Relaxed structures from a DFT study of SiHF2 adsorbed on Ru(0001)

They can include metastable forms and reference structures, such as a clean host or a free molecule. Learned potentials proposed many of the starting structures, and made any amorphous part.

A slab (F2HRu64Si), relaxed in rev-vdW-DF2 with the first 32 atoms held:
68
Lattice="10.8425 0 0 -5.4212 9.3898 0 0 0 22.5" pbc="T T F"
Ru 0 1.565 6
Ru 2.711 1.565 6
Ru 5.421 1.565 6
Ru 8.132 1.565 6
Ru -1.355 3.912 6
Ru 1.355 3.912 6
Ru 4.066 3.912 6
Ru 6.777 3.912 6
Ru -2.711 6.26 6
Ru 0 6.26 6
Ru 2.711 6.26 6
Ru 5.421 6.26 6
Ru -4.066 8.607 6
Ru -1.355 8.607 6
Ru 1.355 8.607 6
Ru 4.066 8.607 6
Ru 1.355 0.783 8.138
Ru 4.066 0.783 8.138
Ru 6.777 0.783 8.138
Ru 9.487 0.783 8.138
Ru 0 3.13 8.138
Ru 2.711 3.13 8.138
Ru 5.421 3.13 8.138
Ru 8.132 3.13 8.138
Ru -1.355 5.477 8.138
Ru 1.355 5.477 8.138
Ru 4.066 5.477 8.138
Ru 6.777 5.477 8.138
Ru -2.711 7.825 8.138
Ru 0 7.825 8.138
Ru 2.711 7.825 8.138
Ru 5.421 7.825 8.138
Ru 0.001 6.259 10.244
Ru 2.723 6.26 10.246
Ru 0.007 1.559 10.279
Ru 2.719 1.559 10.281
Ru 5.428 1.559 10.267
Ru 8.14 1.559 10.267
Ru -1.348 3.911 10.27
Ru 1.362 3.911 10.275
Ru 4.071 3.911 10.271
Ru 6.783 3.906 10.271
Ru -2.708 6.253 10.274
Ru 5.433 6.254 10.275
Ru -4.059 8.609 10.276
Ru -1.348 8.607 10.275
Ru 1.363 8.599 10.264
Ru 4.073 8.605 10.273
Ru 1.358 0.755 12.332
Ru 4.078 0.766 12.331
Ru 6.778 0.78 12.332
Ru 9.482 0.766 12.331
Ru 5.435 3.124 12.325
Ru 8.123 3.124 12.325
Ru -1.362 5.491 12.325
Ru 4.081 5.493 12.324
Ru 6.779 5.47 12.333
Ru -2.707 7.824 12.332
Ru 0.007 7.816 12.329
Ru 2.71 7.817 12.33
Ru 5.425 7.824 12.333
Ru -0.026 3.108 12.351
Ru 2.742 3.111 12.352
Ru 1.358 5.474 12.373
Si 1.36 4.57 14.556
F 0.101 3.509 14.805
F 2.62 3.506 14.799
H 1.365 5.395 15.8

A slab (F2HRu64Si), relaxed in rev-vdW-DF2 with the first 32 atoms held:
68
Lattice="10.8425 0 0 -5.4212 9.3898 0 0 0 22.5" pbc="T T F"
Ru 0 1.565 6
Ru 2.711 1.565 6
Ru 5.421 1.565 6
Ru 8.132 1.565 6
Ru -1.355 3.912 6
Ru 1.355 3.912 6
Ru 4.066 3.912 6
Ru 6.777 3.912 6
Ru -2.711 6.26 6
Ru 0 6.26 6
Ru 2.711 6.26 6
Ru 5.421 6.26 6
Ru -4.066 8.607 6
Ru -1.355 8.607 6
Ru 1.355 8.607 6
Ru 4.066 8.607 6
Ru 1.355 0.783 8.138
Ru 4.066 0.783 8.138
Ru 6.777 0.783 8.138
Ru 9.487 0.783 8.138
Ru 0 3.13 8.138
Ru 2.711 3.13 8.138
Ru 5.421 3.13 8.138
Ru 8.132 3.13 8.138
Ru -1.355 5.477 8.138
Ru 1.355 5.477 8.138
Ru 4.066 5.477 8.138
Ru 6.777 5.477 8.138
Ru -2.711 7.825 8.138
Ru 0 7.825 8.138
Ru 2.711 7.825 8.138
Ru 5.421 7.825 8.138
Ru -1.35 8.595 10.242
Ru 0.007 1.56 10.272
Ru 2.718 1.566 10.253
Ru 5.425 1.554 10.258
Ru 8.134 1.565 10.275
Ru -1.348 3.905 10.279
Ru 1.358 3.915 10.276
Ru 4.064 3.911 10.262
Ru 6.789 3.913 10.255
Ru -2.706 6.255 10.279
Ru 0.012 6.252 10.277
Ru 2.721 6.258 10.278
Ru 5.429 6.252 10.265
Ru -4.057 8.606 10.266
Ru 1.358 8.607 10.279
Ru 4.073 8.607 10.268
Ru 1.363 0.783 12.332
Ru 6.811 0.761 12.345
Ru 9.489 0.784 12.331
Ru 0.003 3.124 12.331
Ru 2.687 3.134 12.333
Ru 8.159 3.133 12.331
Ru -1.351 5.476 12.334
Ru 1.364 5.481 12.335
Ru 4.059 5.498 12.329
Ru 6.797 5.499 12.332
Ru -2.708 7.834 12.327
Ru 0.001 7.82 12.329
Ru 2.715 7.832 12.331
Ru 5.425 7.823 12.329
Ru 4.055 0.758 12.365
Ru 5.445 3.179 12.422
H 5.627 3.516 14.055
Si 4.767 1.874 14.324
F 5.915 1.246 15.274
F 3.724 2.455 15.406

A slab (F2HRu64Si), relaxed in rev-vdW-DF2 with the first 32 atoms held:
68
Lattice="10.8425 0 0 -5.4212 9.3898 0 0 0 22.5" pbc="T T F"
Ru 0 1.565 6
Ru 2.711 1.565 6
Ru 5.421 1.565 6
Ru 8.132 1.565 6
Ru -1.355 3.912 6
Ru 1.355 3.912 6
Ru 4.066 3.912 6
Ru 6.777 3.912 6
Ru -2.711 6.26 6
Ru 0 6.26 6
Ru 2.711 6.26 6
Ru 5.421 6.26 6
Ru -4.066 8.607 6
Ru -1.355 8.607 6
Ru 1.355 8.607 6
Ru 4.066 8.607 6
Ru 1.355 0.783 8.138
Ru 4.066 0.783 8.138
Ru 6.777 0.783 8.138
Ru 9.487 0.783 8.138
Ru 0 3.13 8.138
Ru 2.711 3.13 8.138
Ru 5.421 3.13 8.138
Ru 8.132 3.13 8.138
Ru -1.355 5.477 8.138
Ru 1.355 5.477 8.138
Ru 4.066 5.477 8.138
Ru 6.777 5.477 8.138
Ru -2.711 7.825 8.138
Ru 0 7.825 8.138
Ru 2.711 7.825 8.138
Ru 5.421 7.825 8.138
Ru 4.081 3.915 10.238
Ru 0.006 1.562 10.282
Ru 2.717 1.561 10.263
Ru 5.422 1.563 10.269
Ru 8.141 1.56 10.268
Ru -1.357 3.906 10.275
Ru 1.363 3.909 10.265
Ru 6.789 3.906 10.276
Ru -2.701 6.258 10.277
Ru 0.008 6.256 10.269
Ru 2.717 6.25 10.268
Ru 5.428 6.259 10.273
Ru -4.064 8.599 10.275
Ru -1.349 8.603 10.27
Ru 1.36 8.603 10.268
Ru 4.073 8.607 10.269
Ru 1.363 0.747 12.348
Ru 4.087 0.779 12.331
Ru 6.778 0.779 12.33
Ru 9.469 0.767 12.329
Ru 5.416 3.126 12.327
Ru 8.117 3.124 12.332
Ru -0.023 3.151 12.349
Ru -1.36 5.484 12.327
Ru 1.366 5.495 12.331
Ru 4.064 5.472 12.329
Ru 6.782 5.477 12.332
Ru -2.704 7.814 12.329
Ru 0 7.822 12.331
Ru 2.711 7.825 12.33
Ru 5.412 7.809 12.331
Ru 2.711 3.124 12.373
Si 1.918 2.675 14.559
F 1.638 1.059 14.829
F 0.368 3.236 14.795
H 2.633 3.114 15.793

A slab (F2HRu64Si), relaxed in rev-vdW-DF2 with the first 32 atoms held:
68
Lattice="10.8425 0 0 -5.4212 9.3898 0 0 0 22.5" pbc="T T F"
Ru 0 1.565 6
Ru 2.711 1.565 6
Ru 5.421 1.565 6
Ru 8.132 1.565 6
Ru -1.355 3.912 6
Ru 1.355 3.912 6
Ru 4.066 3.912 6
Ru 6.777 3.912 6
Ru -2.711 6.26 6
Ru 0 6.26 6
Ru 2.711 6.26 6
Ru 5.421 6.26 6
Ru -4.066 8.607 6
Ru -1.355 8.607 6
Ru 1.355 8.607 6
Ru 4.066 8.607 6
Ru 1.355 0.783 8.138
Ru 4.066 0.783 8.138
Ru 6.777 0.783 8.138
Ru 9.487 0.783 8.138
Ru 0 3.13 8.138
Ru 2.711 3.13 8.138
Ru 5.421 3.13 8.138
Ru 8.132 3.13 8.138
Ru -1.355 5.477 8.138
Ru 1.355 5.477 8.138
Ru 4.066 5.477 8.138
Ru 6.777 5.477 8.138
Ru -2.711 7.825 8.138
Ru 0 7.825 8.138
Ru 2.711 7.825 8.138
Ru 5.421 7.825 8.138
Ru 2.716 1.555 10.244
Ru 4.077 3.913 10.244
Ru 0.009 1.561 10.271
Ru 5.425 1.563 10.265
Ru 8.137 1.562 10.266
Ru -1.352 3.908 10.279
Ru 1.364 3.907 10.275
Ru 6.787 3.908 10.274
Ru -2.699 6.253 10.277
Ru 0.006 6.259 10.28
Ru 2.719 6.254 10.271
Ru 5.428 6.26 10.272
Ru -4.062 8.602 10.272
Ru -1.346 8.601 10.274
Ru 1.36 8.604 10.266
Ru 4.069 8.605 10.271
Ru 1.365 0.762 12.325
Ru 4.065 0.788 12.328
Ru 6.777 0.783 12.331
Ru 9.48 0.772 12.325
Ru 5.416 3.128 12.328
Ru 8.117 3.128 12.331
Ru -1.373 5.487 12.33
Ru 4.089 5.479 12.325
Ru 6.781 5.475 12.333
Ru -2.707 7.823 12.332
Ru -0.005 7.839 12.331
Ru 2.716 7.836 12.326
Ru 5.421 7.826 12.332
Ru -0.028 3.112 12.353
Ru 2.717 3.127 12.373
Ru 1.356 5.511 12.352
Si 1.927 3.584 14.552
F 0.379 3.021 14.799
F 1.636 5.206 14.798
H 2.644 3.175 15.795

A slab (F2HRu64Si), relaxed in rev-vdW-DF2 with the first 32 atoms held:
68
Lattice="10.8425 0 0 -5.4212 9.3898 0 0 0 22.5" pbc="T T F"
Ru 0 1.565 6
Ru 2.711 1.565 6
Ru 5.421 1.565 6
Ru 8.132 1.565 6
Ru -1.355 3.912 6
Ru 1.355 3.912 6
Ru 4.066 3.912 6
Ru 6.777 3.912 6
Ru -2.711 6.26 6
Ru 0 6.26 6
Ru 2.711 6.26 6
Ru 5.421 6.26 6
Ru -4.066 8.607 6
Ru -1.355 8.607 6
Ru 1.355 8.607 6
Ru 4.066 8.607 6
Ru 1.355 0.783 8.138
Ru 4.066 0.783 8.138
Ru 6.777 0.783 8.138
Ru 9.487 0.783 8.138
Ru 0 3.13 8.138
Ru 2.711 3.13 8.138
Ru 5.421 3.13 8.138
Ru 8.132 3.13 8.138
Ru -1.355 5.477 8.138
Ru 1.355 5.477 8.138
Ru 4.066 5.477 8.138
Ru 6.777 5.477 8.138
Ru -2.711 7.825 8.138
Ru 0 7.825 8.138
Ru 2.711 7.825 8.138
Ru 5.421 7.825 8.138
Ru 5.418 1.567 10.236
Ru 0.014 1.559 10.277
Ru 2.713 1.558 10.275
Ru 8.138 1.562 10.265
Ru -1.348 3.907 10.268
Ru 1.359 3.91 10.276
Ru 4.073 3.913 10.275
Ru 6.785 3.903 10.268
Ru -2.702 6.255 10.269
Ru 0.009 6.256 10.268
Ru 2.722 6.251 10.277
Ru 5.428 6.259 10.268
Ru -4.062 8.602 10.268
Ru -1.343 8.605 10.268
Ru 1.361 8.604 10.265
Ru 4.072 8.604 10.281
Ru 1.376 0.776 12.332
Ru 4.075 0.778 12.328
Ru 9.516 0.802 12.349
Ru 0.011 3.138 12.329
Ru 2.713 3.129 12.331
Ru 5.429 3.124 12.328
Ru 8.129 3.146 12.33
Ru -1.349 5.474 12.33
Ru 1.354 5.463 12.329
Ru 4.082 5.462 12.332
Ru 6.779 5.477 12.33
Ru -2.709 7.823 12.33
Ru -0.016 7.819 12.33
Ru 2.708 7.79 12.349
Ru 5.446 7.811 12.328
Ru 6.782 0.78 12.373
Si 7.572 0.322 14.556
F 9.118 0.887 14.81
F 2.436 8.091 14.807
H 6.846 0.741 15.791

A slab (F2HRu64Si), relaxed in rev-vdW-DF2 with the first 32 atoms held:
68
Lattice="10.8425 0 0 -5.4212 9.3898 0 0 0 22.5" pbc="T T F"
Ru 0 1.565 6
Ru 2.711 1.565 6
Ru 5.421 1.565 6
Ru 8.132 1.565 6
Ru -1.355 3.912 6
Ru 1.355 3.912 6
Ru 4.066 3.912 6
Ru 6.777 3.912 6
Ru -2.711 6.26 6
Ru 0 6.26 6
Ru 2.711 6.26 6
Ru 5.421 6.26 6
Ru -4.066 8.607 6
Ru -1.355 8.607 6
Ru 1.355 8.607 6
Ru 4.066 8.607 6
Ru 1.355 0.783 8.138
Ru 4.066 0.783 8.138
Ru 6.777 0.783 8.138
Ru 9.487 0.783 8.138
Ru 0 3.13 8.138
Ru 2.711 3.13 8.138
Ru 5.421 3.13 8.138
Ru 8.132 3.13 8.138
Ru -1.355 5.477 8.138
Ru 1.355 5.477 8.138
Ru 4.066 5.477 8.138
Ru 6.777 5.477 8.138
Ru -2.711 7.825 8.138
Ru 0 7.825 8.138
Ru 2.711 7.825 8.138
Ru 5.421 7.825 8.138
Ru 2.715 1.553 10.242
Ru 0.01 1.563 10.278
Ru 5.426 1.564 10.266
Ru 8.137 1.564 10.268
Ru -1.344 3.91 10.274
Ru 1.365 3.9 10.258
Ru 4.072 3.916 10.253
Ru 6.784 3.908 10.271
Ru -2.705 6.252 10.28
Ru 0.001 6.263 10.254
Ru 2.725 6.257 10.262
Ru 5.431 6.261 10.275
Ru -4.063 8.601 10.274
Ru -1.345 8.601 10.28
Ru 1.361 8.6 10.265
Ru 4.069 8.605 10.276
Ru 1.359 0.775 12.331
Ru 4.068 0.794 12.325
Ru 6.775 0.781 12.329
Ru 9.487 0.788 12.328
Ru -0.031 3.107 12.347
Ru 5.42 3.128 12.33
Ru 8.134 3.133 12.332
Ru -1.376 5.481 12.33
Ru 4.098 5.484 12.332
Ru 6.778 5.471 12.331
Ru -2.706 7.823 12.332
Ru -0.012 7.843 12.332
Ru 2.726 7.847 12.33
Ru 5.42 7.828 12.335
Ru 2.733 3.105 12.364
Ru 1.339 5.528 12.421
H 1.149 5.871 14.051
Si 1.992 4.213 14.319
F 0.825 3.58 15.245
F 3.021 4.777 15.422
